Relaxed surfaces of Ti9GeS16 (P-3m1)

Miller indices refer to the conventional cell with roughly a = 6.9 Å, c = 12.1 Å. A slab's termination, or an adsorbate's site, needn't be the most stable one. Unless it was free, the lattice is the bulk crystal's, which may come from another functional.

A (0001) slab (2 Ge, 32 S and 18 Ti atoms), relaxed in r2SCAN:
52
Lattice="6.8507 0 0 0 11.8657 0 0 0 26.9886" pbc="T T F"
Ge 0 0.003 7.774
S 0 1.995 9.109
S 1.717 4.942 9.139
S 5.133 4.942 9.139
S 1.733 10.869 9.127
S 5.117 10.869 9.127
S 3.425 1.977 9.213
S 0 7.909 9.235
S 3.425 7.904 9.15
Ti 0 5.865 10.544
Ti 3.425 0.005 10.6
Ti 1.718 3.017 10.559
Ti 5.133 3.017 10.559
Ti 3.425 5.937 10.566
Ti 1.758 8.874 10.579
Ti 5.093 8.874 10.579
Ti 0 11.857 10.667
S 0 3.943 11.972
S 3.425 3.955 12.041
S 1.709 6.909 12.041
S 5.141 6.909 12.041
S 3.425 9.895 11.974
S 1.719 1.007 12.065
S 5.132 1.007 12.065
S 0 9.873 12.065
Ti 3.425 5.94 13.511
Ti 0 11.859 13.478
S 0 1.978 14.948
S 1.706 4.926 14.923
S 5.144 4.926 14.923
S 3.425 7.925 14.924
S 1.716 10.889 14.948
S 5.135 10.889 14.948
S 3.425 1.99 15.017
S 0 7.904 15.015
Ti 3.425 5.942 16.321
Ti 3.425 0.068 16.445
Ti 1.708 2.916 16.43
Ti 5.143 2.916 16.43
Ti 0 5.928 16.389
Ti 1.667 8.924 16.41
Ti 5.183 8.924 16.41
Ti 0 11.862 16.422
S 1.708 0.991 17.85
S 5.143 0.991 17.85
S 0 3.956 17.776
S 0 9.895 17.838
S 3.425 9.89 17.754
S 3.425 3.938 17.88
S 1.692 6.929 17.861
S 5.159 6.929 17.861
Ge 3.425 5.93 19.215

A (10-12) slab (3 Ge, 48 S and 27 Ti atoms), relaxed in r2SCAN:
78
Lattice="6.8507 0 0 0 17.0823 0 0 0 27.8712" pbc="T T F"
S 1.756 5.165 7.395
S 5.094 5.165 7.395
Ti 0 6.715 7.913
S 1.672 8.455 7.895
S 5.178 8.455 7.895
Ti 3.425 6.772 8.042
S 0 14.491 9.221
S 0 11.298 9.26
S 3.425 11.43 9.284
S 3.425 2.946 9.441
S 0 2.982 9.484
Ti 0 8.87 9.622
Ti 1.715 4.609 9.808
Ti 5.136 4.609 9.808
Ti 1.736 13.051 9.801
Ti 5.115 13.051 9.801
S 3.425 14.659 9.753
Ge 3.425 0.408 9.88
S 0 6.416 10.194
S 3.425 6.352 10.233
S 1.718 9.158 11.388
S 5.133 9.158 11.388
S 1.726 0.821 11.566
S 5.124 0.821 11.566
Ti 0 10.833 11.682
Ti 3.425 10.855 11.742
Ti 0 2.552 11.875
Ti 3.425 2.641 11.921
S 1.719 12.652 12.061
S 5.131 12.652 12.061
S 1.696 4.337 12.224
S 5.155 4.337 12.224
S 3.425 7.141 13.534
S 0 7.213 13.62
S 0 15.898 13.741
S 3.425 15.937 13.787
Ti 3.425 4.719 13.936
Ti 1.694 8.892 13.861
Ti 5.156 8.892 13.861
Ge 0 13.26 13.936
Ti 1.694 0.546 14.01
Ti 5.156 0.546 14.01
S 0 10.622 14.13
S 3.425 10.583 14.084
S 0 2.225 14.251
S 3.425 2.297 14.337
S 1.696 5.101 15.647
S 5.155 5.101 15.647
S 1.719 13.868 15.81
S 5.131 13.868 15.81
Ti 3.425 6.797 15.95
Ti 0 6.887 15.996
Ti 3.425 15.666 16.129
Ti 0 15.687 16.189
S 1.726 8.617 16.305
S 5.124 8.617 16.305
S 1.718 0.28 16.483
S 5.133 0.28 16.483
S 3.425 3.086 17.638
S 0 3.023 17.677
Ge 3.425 9.03 17.991
Ti 1.715 4.829 18.063
Ti 5.136 4.829 18.063
S 3.425 11.861 18.118
Ti 1.736 13.469 18.07
Ti 5.115 13.469 18.07
Ti 0 0.569 18.249
S 0 6.457 18.388
S 3.425 6.493 18.43
S 3.425 15.091 18.587
S 0 15.222 18.612
S 0 12.029 18.65
Ti 3.425 2.666 19.829
S 1.672 0.983 19.976
S 5.178 0.983 19.976
Ti 0 2.723 19.959
S 1.756 4.273 20.476
S 5.094 4.273 20.476

A (0001) slab (1 Ge, 16 S and 9 Ti atoms), relaxed in r2SCAN with the first 12 atoms held:
26
Lattice="6.8507 0 0 -3.4253 5.9328 0 0 0 25.2034" pbc="T T F"
Ti -1.69 2.979 10.558
Ti 1.69 2.979 10.558
Ti 0 5.907 10.558
Ti 0 0 10.653
S 0 3.955 11.961
S 1.724 0.995 12.054
S 5.127 0.995 12.054
S 3.425 3.943 12.054
Ti 0 0 13.494
S 0 1.99 14.934
S -1.702 4.938 14.934
S 1.702 4.938 14.934
Ge 0 0 7.75
S 0 1.993 9.09
S -1.699 4.936 9.09
S 1.699 4.936 9.09
S 3.425 1.978 9.195
S 3.425 1.978 14.979
Ti 0 0 16.386
Ti 3.425 0.06 16.43
Ti 1.765 2.936 16.43
Ti 5.086 2.936 16.43
S 0 3.955 17.732
S 1.71 0.988 17.819
S 5.14 0.988 17.819
S 3.425 3.958 17.819

A (10-11) slab (4 Ge, 64 S and 36 Ti atoms), relaxed in r2SCAN:
104
Lattice="13.7013 0 0 3.4253 13.6458 0 0 0 25.3855" pbc="T T F"
Ge 13.701 5.379 7.708
S 3.432 2.628 7.766
S 10.27 2.633 7.768
S 6.849 2.924 8.169
S 13.704 3.114 8.402
S 5.166 10.034 8.448
S 12.026 10.022 8.449
S 15.381 10.014 8.44
S 8.529 10.041 8.455
Ti 5.202 1.441 8.771
Ti 8.498 1.446 8.77
Ti 1.775 1.47 8.848
Ti 11.932 1.477 8.847
S 6.839 13.253 8.823
S 13.714 13.259 8.818
S 10.277 13.355 8.802
S 3.426 13.518 8.777
S 1.696 6.662 9.016
S 5.107 6.745 9.043
S 12.004 6.667 9.014
S 8.594 6.75 9.042
Ti 6.849 8.386 9.041
Ti 13.701 8.45 9.026
Ti 3.473 8.46 9.092
Ti 10.228 8.467 9.091
Ti 6.843 11.04 9.922
Ti 13.709 11.041 9.902
S 5.154 1.775 11.047
S 8.547 1.777 11.047
S 1.74 1.809 11.107
S 11.963 1.81 11.107
Ti 13.702 0.016 11.324
S 3.411 8.837 11.293
S 10.29 8.841 11.292
S 6.846 8.909 11.27
S 13.706 8.907 11.272
Ti 6.847 13.583 11.281
Ti 10.276 13.624 11.298
Ti 13.705 13.587 11.279
Ti 5.112 7.085 11.53
Ti 8.59 7.088 11.526
Ti 11.99 7.075 11.545
Ti 15.411 7.072 11.549
S 5.116 11.904 11.476
S 8.568 11.888 11.492
S 11.988 11.891 11.487
S 15.434 11.907 11.471
S 3.429 5.381 11.715
S 10.272 5.384 11.711
S 13.7 5.419 11.734
S 6.851 5.453 11.746
Ge 3.484 2.949 12.692
Ge 10.218 2.958 12.693
S 6.85 0.455 13.64
S 3.429 0.523 13.675
S 10.272 0.526 13.67
S 13.703 0.489 13.652
Ti 5.136 12.478 13.84
Ti 15.417 12.481 13.837
S 12.011 7.649 13.909
S 15.394 7.646 13.914
S 5.139 7.662 13.898
S 8.559 7.665 13.893
Ti 8.537 12.466 13.859
Ti 12.015 12.468 13.855
Ti 6.851 5.929 14.087
Ti 13.7 5.892 14.062
Ti 3.421 5.966 14.107
Ti 10.28 5.97 14.104
S 3.421 10.646 14.113
S 10.281 10.644 14.116
S 6.837 10.712 14.094
S 13.716 10.716 14.093
S 1.739 4.097 14.279
S 5.155 4.131 14.339
S 8.547 4.132 14.338
S 11.961 4.099 14.278
Ti 3.417 8.512 15.484
Ti 10.284 8.513 15.463
Ti 6.899 11.086 16.295
Ti 13.653 11.093 16.294
Ti 10.278 11.168 16.345
S 8.533 12.803 16.344
S 12.019 12.808 16.342
Ti 3.425 11.104 16.36
S 5.123 12.886 16.371
S 15.431 12.891 16.37
Ti 1.769 4.431 16.539
Ti 11.926 4.437 16.538
Ti 5.203 4.462 16.615
Ti 8.5 4.466 16.614
S 13.701 6.035 16.609
S 6.85 6.198 16.584
S 3.413 6.294 16.568
S 10.287 6.301 16.563
S 5.101 9.531 16.937
S 8.598 9.512 16.93
S 11.961 9.519 16.937
S 15.447 9.54 16.946
S 13.699 2.793 16.984
S 6.852 2.984 17.217
S 3.431 3.275 17.617
S 10.269 3.279 17.62
Ge 13.701 0.528 17.678

A (10-10) slab (2 Ge, 32 S and 18 Ti atoms), relaxed in r2SCAN:
52
Lattice="6.8507 0 0 0 12.2886 0 0 0 28.5493" pbc="T T F"
S 3.425 3.436 6.974
S 0 3.975 7.183
Ti 1.658 2.961 8.403
Ti 5.193 2.961 8.403
S 3.425 1.352 9.312
S 0 1.455 9.256
S 1.707 4.336 10.273
S 5.144 4.336 10.273
S 1.743 10.656 10.386
S 5.108 10.656 10.386
Ti 3.425 2.792 11.319
Ti 0 2.857 11.341
Ge 3.425 5.972 11.318
Ti 3.425 12.198 11.258
Ti 0 9.515 11.647
Ti 3.425 9.464 11.593
S 1.707 1.386 12.277
S 5.144 1.386 12.277
S 1.69 7.918 12.33
S 5.161 7.918 12.33
S 0 4.358 13.196
S 3.425 4.453 13.182
S 3.425 10.857 13.412
S 0 10.793 13.467
Ti 1.702 2.969 14.121
Ti 5.149 2.969 14.121
Ti 1.723 9.319 14.428
Ti 5.127 9.319 14.428
S 0 1.431 15.138
S 3.425 1.496 15.083
S 0 7.836 15.367
S 3.425 7.931 15.353
S 1.735 4.371 16.219
S 5.115 4.371 16.219
S 1.719 10.902 16.273
S 5.132 10.902 16.273
Ti 3.425 2.774 16.902
Ti 0 2.825 16.957
Ge 0 6.317 17.231
Ti 3.425 9.432 17.209
Ti 0 9.496 17.231
Ti 0 0.091 17.291
S 1.683 1.632 18.164
S 5.168 1.632 18.164
S 1.718 7.953 18.276
S 5.132 7.953 18.276
S 0 10.937 19.238
S 3.425 10.834 19.293
Ti 1.767 9.328 20.147
Ti 5.083 9.328 20.147
S 3.425 8.314 21.366
S 0 8.853 21.575

A (10-11) slab (2 Ge, 32 S and 18 Ti atoms), relaxed in r2SCAN with the first 26 atoms held:
52
Lattice="6.8507 0 0 3.4253 13.6458 0 0 0 24.4131" pbc="T T F"
Ti 6.851 11.066 10.021
S 1.715 1.775 11.027
S 5.135 1.775 11.027
S 3.425 8.826 11.136
S 6.851 8.904 11.188
Ti 6.851 0.076 11.275
Ti 6.851 13.625 11.257
Ti 5.116 7.138 11.405
Ti 8.586 7.138 11.405
S 5.127 11.93 11.544
S 8.574 11.93 11.544
S 3.425 5.42 11.691
S 6.851 5.488 11.72
Ge 3.425 2.954 12.693
S 6.851 0.419 13.665
S 3.425 0.488 13.695
S 5.149 7.623 13.842
S 8.552 7.623 13.842
Ti 5.16 12.415 13.981
Ti 8.541 12.415 13.981
Ti 6.851 5.831 14.111
Ti 3.425 5.928 14.129
S 3.425 10.649 14.198
S 6.851 10.728 14.25
S 1.715 4.132 14.358
S 5.135 4.132 14.358
Ge 6.851 5.347 7.607
S 3.425 2.639 7.679
S 6.851 3.095 8.33
S 5.17 10.072 8.437
S 8.531 10.072 8.437
S 3.425 13.475 8.748
Ti 1.756 1.441 8.771
Ti 5.095 1.441 8.771
S 6.851 13.244 8.814
S 1.682 6.674 8.903
S 5.168 6.674 8.903
Ti 3.425 8.459 8.934
Ti 6.851 8.485 8.941
Ti 3.425 8.478 15.455
Ti 6.851 11.044 16.445
S 5.159 12.752 16.437
S 8.542 12.752 16.437
Ti 3.425 11.083 16.457
S 6.851 6.179 16.586
S 3.425 6.308 16.554
Ti 1.657 4.449 16.658
Ti 5.193 4.449 16.658
S 5.095 9.435 16.987
S 8.606 9.435 16.987
S 6.851 2.966 17.225
S 3.425 3.378 17.716
